Relaxed structures from a DFT study of Mo on an inner site of N in free-standing monolayer MoSi2N4

They can include metastable forms and reference structures, such as a clean host or a free molecule. Learned potentials proposed many of the starting structures, and made any amorphous part.

A slab (Mo37N143Si72, charge +1), relaxed in rev-vdW-DF2:
252
Lattice="17.4158 0 0 -8.7079 15.0825 0 0 0 23" pbc="T T F"
N 1.462 0.837 7.414
N 4.368 0.838 7.436
N 15.964 0.838 7.445
N 0.005 3.361 7.415
N 2.91 3.356 7.434
N -1.447 5.888 7.419
N 1.458 5.877 7.437
N -2.895 8.39 7.449
N 0.013 8.397 7.446
N -4.341 10.894 7.449
N -5.784 13.399 7.419
N -2.881 13.409 7.446
N 7.272 0.842 7.459
N 10.174 0.846 7.482
N 13.067 0.841 7.478
N 5.813 3.354 7.451
N 8.714 3.355 7.467
N 11.615 3.353 7.473
N 14.515 3.353 7.457
N 4.36 5.87 7.451
N 7.26 5.867 7.462
N 10.161 5.866 7.467
N 13.065 5.866 7.465
N 2.914 8.39 7.459
N 5.811 8.383 7.467
N 8.71 8.381 7.467
N 11.614 8.381 7.463
N -1.434 10.903 7.453
N 1.47 10.907 7.466
N 4.368 10.902 7.482
N 7.26 10.896 7.473
N 10.161 10.895 7.464
N 0.022 13.416 7.466
N 2.922 13.418 7.49
N 5.81 13.41 7.478
N 8.71 13.407 7.457
Si 0.011 1.682 7.903
Si 2.913 1.677 7.924
Si 5.815 1.678 7.943
Si 14.52 1.679 7.949
Si -1.442 4.21 7.903
Si 1.458 4.198 7.924
Si 4.359 4.192 7.94
Si -2.897 6.715 7.938
Si 0.008 6.719 7.928
Si 2.909 6.711 7.943
Si -4.347 9.221 7.949
Si -1.441 9.228 7.944
Si -5.793 11.73 7.938
Si -2.888 11.735 7.944
Si -7.234 14.242 7.903
Si -4.337 14.244 7.928
Si 7.263 14.249 7.949
Si 8.716 1.681 7.964
Si 11.62 1.682 7.976
Si 7.26 4.192 7.956
Si 10.162 4.192 7.964
Si 13.065 4.192 7.958
Si 5.809 6.705 7.956
Si 8.709 6.704 7.96
Si 11.612 6.705 7.959
Si 1.463 9.228 7.951
Si 4.363 9.222 7.964
Si 7.26 9.218 7.964
Si 10.162 9.217 7.959
Si 0.016 11.74 7.956
Si 2.917 11.739 7.973
Si 5.816 11.735 7.976
Si 8.712 11.732 7.958
Si -1.435 14.249 7.951
Si 1.466 14.253 7.973
Si 4.368 14.253 7.983
N 0.007 1.68 9.648
N -1.44 4.256 9.645
N -7.193 14.221 9.645
N 2.906 1.667 9.667
N 5.813 1.676 9.69
N 8.719 1.68 9.711
N 11.638 1.687 9.729
N 14.514 1.664 9.708
N 1.446 4.197 9.667
N 4.355 4.19 9.686
N 7.257 4.189 9.703
N 10.162 4.187 9.712
N 13.061 4.179 9.709
N -2.907 6.72 9.686
N 0.005 6.727 9.676
N 2.907 6.71 9.69
N 5.805 6.704 9.703
N 8.704 6.701 9.707
N 11.607 6.7 9.705
N -4.352 9.218 9.695
N -1.445 9.228 9.691
N 1.462 9.23 9.698
N 4.363 9.225 9.711
N 7.256 9.221 9.712
N 10.155 9.215 9.705
N -5.793 11.719 9.686
N -2.89 11.731 9.691
N 0.015 11.74 9.703
N 2.923 11.745 9.72
N 5.828 11.749 9.729
N 8.698 11.735 9.709
N -4.331 14.237 9.676
N -1.434 14.247 9.698
N 1.473 14.255 9.72
N 4.386 14.263 9.741
N 7.247 14.251 9.708
Mo 5.815 -0.001 10.933
Mo 1.435 2.504 10.91
Mo 4.35 2.511 10.923
Mo 7.256 2.513 10.947
Mo -1.444 2.588 10.855
Mo 2.898 5.026 10.923
Mo 5.799 5.024 10.944
Mo -2.909 5.053 10.927
Mo 0.006 5.053 10.909
Mo -4.356 7.547 10.941
Mo 4.353 7.541 10.947
Mo 10.155 7.539 10.95
Mo -1.449 7.553 10.931
Mo 1.455 7.55 10.934
Mo -5.801 10.051 10.941
Mo -2.897 10.058 10.939
Mo 0.007 10.062 10.943
Mo -7.237 12.551 10.927
Mo -4.342 12.565 10.931
Mo -1.442 12.571 10.943
Mo -8.64 15.052 10.855
Mo -5.78 15.075 10.909
Mo 8.718 0.004 10.954
Mo 11.63 0.011 10.974
Mo 14.55 0.021 10.986
Mo 10.167 2.516 10.963
Mo 13.092 2.521 10.982
Mo 8.704 5.025 10.953
Mo 11.611 5.026 10.956
Mo 7.253 7.539 10.953
Mo 2.911 10.062 10.954
Mo 5.812 10.061 10.963
Mo 8.707 10.056 10.956
Mo 1.464 12.576 10.958
Mo 4.373 12.58 10.974
Mo 7.278 12.591 10.982
N 2.879 1.664 12.14
N -1.452 4.231 12.145
N 1.429 4.175 12.141
N -7.221 14.223 12.144
N 5.793 1.672 12.181
N 8.705 1.677 12.199
N 11.627 1.684 12.215
N 4.336 4.179 12.179
N 7.246 4.185 12.194
N 10.156 4.191 12.203
N 13.073 4.199 12.204
N -2.903 6.714 12.182
N 0.001 6.709 12.17
N 2.893 6.695 12.181
N 5.796 6.697 12.194
N 8.702 6.7 12.198
N 11.609 6.705 12.193
N -4.351 9.219 12.187
N -1.448 9.221 12.184
N 1.453 9.218 12.189
N 4.354 9.214 12.199
N 7.256 9.214 12.203
N 10.16 9.215 12.193
N -5.797 11.726 12.181
N -2.898 11.732 12.184
N 0.005 11.734 12.193
N 2.911 11.735 12.205
N 5.821 11.741 12.215
N 8.722 11.736 12.204
N -4.348 14.242 12.17
N -1.449 14.246 12.189
N 1.459 14.25 12.205
N 4.378 14.259 12.222
N 14.685 1.661 12.316
N 7.329 14.4 12.315
Mo -0.515 1.379 12.824
Si 2.829 1.663 13.863
Si 5.766 1.669 13.927
Si 8.681 1.674 13.944
Si 1.403 4.133 13.863
Si -1.478 4.168 13.89
Si 4.32 4.17 13.924
Si 7.232 4.181 13.94
Si 10.139 4.19 13.949
Si -2.91 6.7 13.928
Si -0.011 6.684 13.915
Si 2.877 6.673 13.927
Si 5.786 6.686 13.94
Si 8.694 6.695 13.944
Si 11.6 6.704 13.938
Si -4.358 9.215 13.933
Si -1.456 9.211 13.93
Si 1.441 9.203 13.934
Si 4.339 9.194 13.944
Si 7.247 9.199 13.949
Si 10.154 9.207 13.938
Si -5.812 11.726 13.928
Si -2.91 11.73 13.93
Si -0.009 11.726 13.938
Si 2.892 11.718 13.949
Si -7.29 14.232 13.889
Si -4.377 14.245 13.914
Si -1.469 14.243 13.934
Si 1.435 14.242 13.949
Si 11.582 1.68 13.959
Si 13.04 4.198 13.951
Si 5.794 11.704 13.959
Si 8.704 11.707 13.951
Si 4.337 14.235 13.968
Si 14.485 1.673 14.102
Si 7.24 14.221 14.102
N 1.287 0.861 14.274
N -0.062 3.2 14.276
N 4.292 0.839 14.402
N 7.224 0.836 14.43
N 10.136 0.837 14.444
N 2.85 3.322 14.399
N 5.774 3.342 14.427
N 8.687 3.349 14.44
N 11.594 3.355 14.449
N -1.462 5.839 14.408
N 1.421 5.812 14.402
N 4.33 5.843 14.427
N 7.24 5.856 14.437
N 10.149 5.865 14.44
N 13.052 5.87 14.435
N -2.907 8.374 14.427
N -0.01 8.359 14.422
N 2.885 8.352 14.43
N 5.793 8.363 14.44
N 8.702 8.371 14.44
N 11.607 8.377 14.433
N -4.361 10.892 14.427
N -1.46 10.888 14.428
N 1.44 10.881 14.436
N 4.341 10.873 14.444
N 7.251 10.877 14.449
N 10.159 10.882 14.435
N -5.834 13.411 14.408
N -2.925 13.408 14.422
N -0.016 13.404 14.436
N 2.888 13.398 14.447
N 13.024 0.83 14.479
N 14.491 3.367 14.475
N 5.78 13.378 14.479
N 8.71 13.38 14.474
N 15.904 0.803 14.717
Si 0.054 1.707 15.586

A slab (Mo37N143Si72, net moment 1 μB), relaxed in rev-vdW-DF2:
252
Lattice="17.4158 0 0 -8.7079 15.0825 0 0 0 23" pbc="T T F"
N 1.462 0.836 7.401
N 4.365 0.838 7.425
N 7.268 0.841 7.443
N 13.062 0.838 7.445
N 15.963 0.837 7.42
N 0.003 3.361 7.401
N 2.908 3.355 7.425
N 5.811 3.354 7.438
N 14.514 3.354 7.435
N -1.448 5.884 7.409
N 1.457 5.875 7.425
N 4.358 5.869 7.438
N 7.259 5.867 7.447
N 13.064 5.865 7.449
N -2.897 8.387 7.436
N 0.009 8.393 7.433
N 2.911 8.387 7.443
N 11.612 8.38 7.448
N -4.344 10.893 7.436
N -1.439 10.9 7.438
N 1.465 10.903 7.448
N 10.16 10.894 7.449
N -5.788 13.4 7.408
N -2.886 13.408 7.433
N 0.015 13.413 7.448
N 5.805 13.407 7.445
N 8.71 13.406 7.434
N 10.17 0.843 7.461
N 8.713 3.354 7.45
N 11.614 3.352 7.454
N 10.161 5.866 7.45
N 5.81 8.382 7.45
N 8.709 8.38 7.45
N 4.364 10.899 7.461
N 7.259 10.896 7.454
N 2.914 13.413 7.463
Si 0.008 1.681 7.897
Si 2.909 1.676 7.923
Si 5.811 1.677 7.937
Si 14.517 1.677 7.932
Si -1.444 4.204 7.906
Si 1.454 4.195 7.923
Si 4.356 4.191 7.935
Si 7.258 4.191 7.946
Si 13.066 4.19 7.949
Si -2.897 6.711 7.933
Si 0.005 6.714 7.925
Si 2.906 6.708 7.937
Si 5.807 6.704 7.946
Si 8.709 6.704 7.949
Si 11.612 6.704 7.949
Si -4.349 9.22 7.941
Si -1.444 9.225 7.937
Si 1.46 9.225 7.942
Si 10.161 9.218 7.949
Si -5.796 11.732 7.932
Si -2.892 11.734 7.936
Si 0.011 11.737 7.945
Si 8.71 11.735 7.948
Si -7.24 14.243 7.905
Si -4.342 14.244 7.924
Si -1.44 14.248 7.942
Si 7.259 14.248 7.932
Si 8.714 1.679 7.952
Si 11.62 1.679 7.96
Si 10.162 4.191 7.953
Si 4.36 9.221 7.952
Si 7.259 9.219 7.952
Si 2.913 11.737 7.958
Si 5.813 11.737 7.96
Si 1.462 14.25 7.958
Si 4.363 14.25 7.961
N 0.008 1.681 9.633
N -1.443 4.245 9.641
N -7.205 14.224 9.641
N 2.906 1.665 9.662
N 5.811 1.675 9.68
N 8.718 1.678 9.696
N 11.635 1.684 9.71
N 14.506 1.662 9.677
N 1.443 4.198 9.662
N 4.354 4.189 9.678
N 7.257 4.189 9.69
N 10.163 4.187 9.698
N 13.064 4.178 9.696
N -2.904 6.715 9.677
N 0.003 6.721 9.669
N 2.905 6.709 9.68
N 5.805 6.704 9.69
N 8.706 6.702 9.693
N 11.608 6.7 9.693
N -4.352 9.218 9.684
N -1.446 9.225 9.681
N 1.459 9.227 9.686
N 4.361 9.224 9.696
N 7.256 9.222 9.697
N 10.155 9.217 9.693
N -5.796 11.723 9.677
N -2.893 11.731 9.681
N 0.011 11.737 9.689
N 2.917 11.741 9.702
N 5.825 11.748 9.71
N 8.699 11.738 9.696
N -4.337 14.238 9.669
N -1.439 14.246 9.686
N 7.241 14.245 9.677
N 1.467 14.252 9.702
N 4.375 14.257 9.712
Mo -1.444 2.548 10.838
Mo -8.674 15.072 10.838
Mo 8.715 0.002 10.939
Mo 1.436 2.505 10.91
Mo 4.35 2.51 10.916
Mo 7.256 2.512 10.935
Mo 10.169 2.515 10.946
Mo -2.903 5.043 10.919
Mo 0.003 5.043 10.905
Mo 2.897 5.026 10.917
Mo 5.8 5.024 10.932
Mo 8.706 5.025 10.939
Mo 11.613 5.024 10.942
Mo -4.354 7.545 10.93
Mo -1.45 7.55 10.923
Mo 1.453 7.548 10.924
Mo 4.353 7.542 10.935
Mo 7.254 7.541 10.939
Mo 10.157 7.54 10.937
Mo -5.802 10.053 10.93
Mo -2.899 10.057 10.928
Mo 0.005 10.06 10.931
Mo 2.908 10.06 10.939
Mo 5.811 10.063 10.946
Mo 8.707 10.059 10.942
Mo -7.243 12.561 10.919
Mo -4.346 12.566 10.922
Mo -1.444 12.57 10.931
Mo 1.461 12.574 10.942
Mo -5.79 15.077 10.905
Mo -2.896 15.081 10.924
Mo 11.627 0.008 10.953
Mo 14.547 0.02 10.955
Mo 13.094 2.516 10.964
Mo 4.369 12.579 10.953
Mo 7.275 12.595 10.964
N 2.881 1.662 12.142
N -1.447 4.203 12.139
N 1.429 4.178 12.142
N -7.243 14.241 12.138
N 5.796 1.672 12.172
N 8.707 1.676 12.184
N 11.626 1.681 12.196
N 4.34 4.181 12.169
N 7.249 4.186 12.181
N 10.158 4.189 12.188
N 13.075 4.195 12.19
N -2.902 6.71 12.171
N 0 6.707 12.162
N 2.895 6.698 12.172
N 5.798 6.699 12.181
N 8.704 6.701 12.184
N 11.61 6.704 12.18
N -4.352 9.218 12.176
N -1.449 9.22 12.174
N 1.452 9.218 12.177
N 4.354 9.216 12.184
N 7.256 9.217 12.188
N 10.16 9.217 12.18
N -5.8 11.728 12.171
N -2.899 11.731 12.174
N 0.004 11.733 12.18
N 2.909 11.734 12.188
N 5.817 11.742 12.196
N 8.719 11.74 12.189
N -4.351 14.243 12.162
N -1.45 14.245 12.177
N 1.457 14.248 12.188
N 4.376 14.257 12.199
N 14.696 1.661 12.284
N 7.336 14.411 12.284
Mo -0.464 1.409 12.907
Si 2.837 1.666 13.867
Si 5.772 1.67 13.915
Si 8.688 1.674 13.928
Si 11.592 1.679 13.937
Si 1.41 4.137 13.867
Si -1.467 4.158 13.882
Si 4.326 4.173 13.912
Si 7.237 4.183 13.925
Si 10.145 4.189 13.932
Si 13.048 4.195 13.936
Si -2.906 6.697 13.915
Si -0.009 6.683 13.906
Si 2.881 6.678 13.915
Si 5.789 6.69 13.925
Si 8.697 6.697 13.927
Si 11.604 6.704 13.923
Si -4.356 9.216 13.92
Si -1.455 9.211 13.918
Si 1.443 9.205 13.921
Si 4.342 9.201 13.928
Si 7.249 9.205 13.931
Si 10.156 9.211 13.923
Si -5.812 11.732 13.915
Si -2.91 11.731 13.917
Si -0.006 11.727 13.924
Si 2.896 11.723 13.931
Si 5.799 11.714 13.937
Si 8.706 11.717 13.935
Si -7.292 14.247 13.881
Si -4.376 14.247 13.905
Si -1.466 14.244 13.921
Si 1.441 14.243 13.931
Si 4.346 14.24 13.941
Si 14.507 1.675 14.069
Si 7.252 14.24 14.068
N 1.325 0.861 14.321
N -0.043 3.231 14.322
N 4.306 0.84 14.401
N 7.232 0.837 14.421
N 10.142 0.837 14.431
N 2.864 3.329 14.399
N 5.781 3.344 14.419
N 8.692 3.35 14.429
N 11.598 3.354 14.435
N -1.46 5.839 14.4
N 1.429 5.823 14.402
N 4.336 5.848 14.419
N 7.244 5.858 14.426
N 10.152 5.865 14.428
N 13.054 5.87 14.425
N -2.906 8.374 14.419
N -0.008 8.362 14.416
N 2.89 8.359 14.421
N 5.796 8.367 14.429
N 8.704 8.373 14.428
N 11.608 8.378 14.423
N -4.36 10.893 14.419
N -1.458 10.889 14.42
N 1.444 10.884 14.426
N 4.345 10.879 14.431
N 7.252 10.881 14.435
N 10.159 10.884 14.425
N -5.832 13.413 14.399
N -2.921 13.409 14.415
N -0.012 13.405 14.426
N 2.894 13.402 14.432
N 13.035 0.834 14.454
N 14.494 3.368 14.468
N 5.789 13.385 14.454
N 8.712 13.382 14.467
N 15.896 0.798 14.744
Si 0.061 1.711 15.599

A slab (Mo37N143Si72, charge -1), relaxed in rev-vdW-DF2:
252
Lattice="17.4158 0 0 -8.7079 15.0825 0 0 0 23" pbc="T T F"
N 1.459 0.837 7.405
N 4.362 0.838 7.424
N 7.265 0.84 7.437
N 13.06 0.836 7.433
N 15.964 0.837 7.417
N 0.003 3.359 7.404
N 2.906 3.353 7.426
N 5.809 3.353 7.434
N 8.711 3.353 7.442
N 11.613 3.352 7.445
N 14.513 3.354 7.428
N -1.449 5.881 7.406
N 1.455 5.872 7.424
N 4.357 5.868 7.434
N 7.258 5.866 7.439
N 10.16 5.865 7.441
N 13.063 5.865 7.441
N -2.899 8.386 7.429
N 0.007 8.39 7.428
N 2.909 8.385 7.437
N 5.808 8.381 7.442
N 8.708 8.38 7.441
N 11.612 8.38 7.44
N -4.346 10.893 7.429
N -1.441 10.899 7.432
N 1.461 10.9 7.44
N 7.258 10.895 7.445
N 10.159 10.894 7.442
N -5.791 13.401 7.406
N -2.89 13.408 7.428
N 0.011 13.412 7.44
N 2.909 13.41 7.45
N 5.803 13.406 7.433
N 8.71 13.406 7.428
N 10.167 0.842 7.452
N 4.361 10.898 7.452
Si 0.006 1.679 7.917
Si 2.904 1.675 7.936
Si 5.808 1.676 7.94
Si 14.516 1.676 7.935
Si -1.445 4.2 7.917
Si 1.451 4.192 7.935
Si 4.353 4.189 7.94
Si 7.257 4.189 7.946
Si 13.067 4.188 7.949
Si -2.897 6.708 7.934
Si 0.003 6.71 7.929
Si 2.904 6.706 7.94
Si 5.805 6.704 7.946
Si 8.708 6.704 7.947
Si 11.613 6.703 7.948
Si -4.35 9.22 7.94
Si -1.445 9.223 7.937
Si 1.457 9.223 7.943
Si 10.16 9.219 7.948
Si -5.798 11.733 7.934
Si -2.895 11.733 7.938
Si 0.008 11.736 7.945
Si 8.709 11.736 7.949
Si -7.244 14.245 7.917
Si -4.347 14.244 7.929
Si -1.444 14.247 7.943
Si 7.258 14.248 7.935
Si 8.713 1.678 7.951
Si 11.62 1.677 7.958
Si 10.162 4.189 7.95
Si 4.358 9.22 7.951
Si 7.258 9.22 7.95
Si 2.91 11.736 7.955
Si 5.811 11.738 7.958
Si 1.459 14.248 7.955
Si 4.361 14.249 7.955
N 0.007 1.68 9.647
N -1.445 4.239 9.647
N -7.211 14.226 9.647
N 2.904 1.665 9.67
N 5.81 1.675 9.68
N 8.715 1.677 9.692
N 11.633 1.682 9.703
N 14.501 1.66 9.671
N 1.442 4.197 9.67
N 4.352 4.189 9.679
N 7.256 4.188 9.687
N 10.163 4.187 9.692
N 13.064 4.178 9.693
N -2.904 6.715 9.675
N 0.002 6.718 9.67
N 2.904 6.708 9.68
N 5.804 6.704 9.687
N 8.706 6.702 9.688
N 11.609 6.7 9.688
N -4.352 9.219 9.681
N -1.447 9.225 9.679
N 1.457 9.226 9.684
N 4.359 9.223 9.692
N 7.256 9.222 9.692
N 10.156 9.217 9.688
N -5.796 11.724 9.675
N -2.894 11.731 9.679
N 0.009 11.736 9.686
N 2.913 11.738 9.696
N 5.822 11.747 9.703
N 8.699 11.738 9.693
N -4.34 14.239 9.67
N -1.441 14.245 9.684
N 1.463 14.25 9.696
N 7.237 14.242 9.671
N 4.365 14.251 9.701
Mo -1.448 2.533 10.848
Mo -8.69 15.076 10.848
Mo 8.714 0.001 10.936
Mo 11.623 0.005 10.946
Mo 14.539 0.015 10.944
Mo 1.437 2.505 10.927
Mo 4.349 2.509 10.92
Mo 7.256 2.512 10.932
Mo 10.168 2.514 10.94
Mo -2.902 5.041 10.918
Mo 0 5.04 10.91
Mo 2.896 5.026 10.92
Mo 5.8 5.025 10.93
Mo 8.707 5.025 10.934
Mo 11.614 5.024 10.937
Mo -4.353 7.545 10.927
Mo -1.45 7.549 10.922
Mo 1.452 7.547 10.924
Mo 4.352 7.542 10.932
Mo 7.254 7.541 10.934
Mo 10.157 7.54 10.932
Mo -5.802 10.054 10.927
Mo -2.899 10.057 10.927
Mo 0.004 10.059 10.929
Mo 2.906 10.059 10.936
Mo 5.81 10.063 10.94
Mo 8.707 10.06 10.937
Mo -7.245 12.562 10.919
Mo -4.347 12.567 10.922
Mo -1.446 12.57 10.93
Mo 1.458 12.573 10.938
Mo 4.365 12.577 10.946
Mo -5.794 15.076 10.91
Mo -2.898 15.08 10.924
Mo 13.093 2.514 10.96
Mo 7.272 12.595 10.96
N -1.45 4.197 12.136
N -7.25 14.243 12.137
N 2.884 1.659 12.155
N 5.8 1.672 12.172
N 8.708 1.676 12.18
N 11.622 1.679 12.189
N 1.428 4.182 12.155
N 4.344 4.184 12.169
N 7.251 4.187 12.177
N 10.158 4.189 12.182
N 13.073 4.195 12.187
N -2.903 6.71 12.168
N 0 6.708 12.164
N 2.896 6.701 12.172
N 5.8 6.7 12.177
N 8.705 6.702 12.178
N 11.61 6.704 12.175
N -4.352 9.218 12.174
N -1.45 9.22 12.172
N 1.451 9.219 12.176
N 4.354 9.217 12.18
N 7.256 9.217 12.182
N 10.159 9.216 12.175
N -5.8 11.727 12.169
N -2.899 11.731 12.173
N 0.003 11.732 12.178
N 2.907 11.733 12.184
N 5.814 11.739 12.189
N 8.718 11.738 12.187
N -4.35 14.242 12.164
N -1.45 14.244 12.176
N 1.456 14.247 12.184
N 4.371 14.254 12.19
N 14.685 1.657 12.263
N 7.327 14.402 12.263
Mo -0.454 1.414 12.989
Si 2.843 1.669 13.883
Si 5.778 1.669 13.915
Si 8.694 1.673 13.923
Si 11.604 1.678 13.93
Si -1.454 4.124 13.878
Si 1.416 4.142 13.883
Si 4.332 4.177 13.91
Si 7.241 4.183 13.919
Si 10.149 4.189 13.924
Si 13.053 4.196 13.933
Si -2.899 6.691 13.912
Si -0.011 6.677 13.907
Si 2.883 6.683 13.915
Si 5.792 6.693 13.919
Si 8.7 6.699 13.92
Si 11.607 6.704 13.917
Si -4.355 9.216 13.916
Si -1.454 9.21 13.915
Si 1.443 9.206 13.919
Si 4.345 9.207 13.922
Si 7.251 9.209 13.924
Si 10.158 9.213 13.917
Si -5.815 11.74 13.912
Si -2.91 11.732 13.915
Si -0.005 11.728 13.92
Si 2.899 11.727 13.926
Si 5.804 11.723 13.93
Si 8.708 11.72 13.933
Si -4.383 14.248 13.907
Si -1.465 14.243 13.919
Si 1.447 14.244 13.926
Si 4.359 14.247 13.933
Si -7.315 14.274 13.879
Si 14.533 1.684 14.054
Si 7.273 14.257 14.053
N 4.319 0.841 14.41
N 7.24 0.837 14.423
N 10.148 0.838 14.43
N 13.045 0.84 14.443
N 1.365 0.864 14.381
N -0.02 3.265 14.382
N 2.879 3.338 14.407
N 5.789 3.346 14.42
N 8.696 3.35 14.427
N 11.598 3.355 14.433
N -1.459 5.831 14.395
N 1.437 5.834 14.41
N 4.341 5.854 14.42
N 7.248 5.86 14.425
N 10.153 5.866 14.425
N 13.054 5.873 14.424
N -2.905 8.373 14.419
N -0.007 8.363 14.418
N 2.894 8.365 14.423
N 5.798 8.369 14.427
N 8.705 8.374 14.425
N 11.609 8.378 14.422
N -4.36 10.894 14.42
N -1.457 10.889 14.422
N 1.446 10.886 14.426
N 4.349 10.883 14.43
N 7.253 10.881 14.433
N 10.162 10.882 14.424
N -5.839 13.417 14.395
N -2.92 13.409 14.418
N -0.009 13.405 14.426
N 2.9 13.405 14.43
N 5.799 13.39 14.443
N 14.486 3.375 14.477
N 8.715 13.371 14.476
N 15.88 0.789 14.775
Si 0.093 1.729 15.596
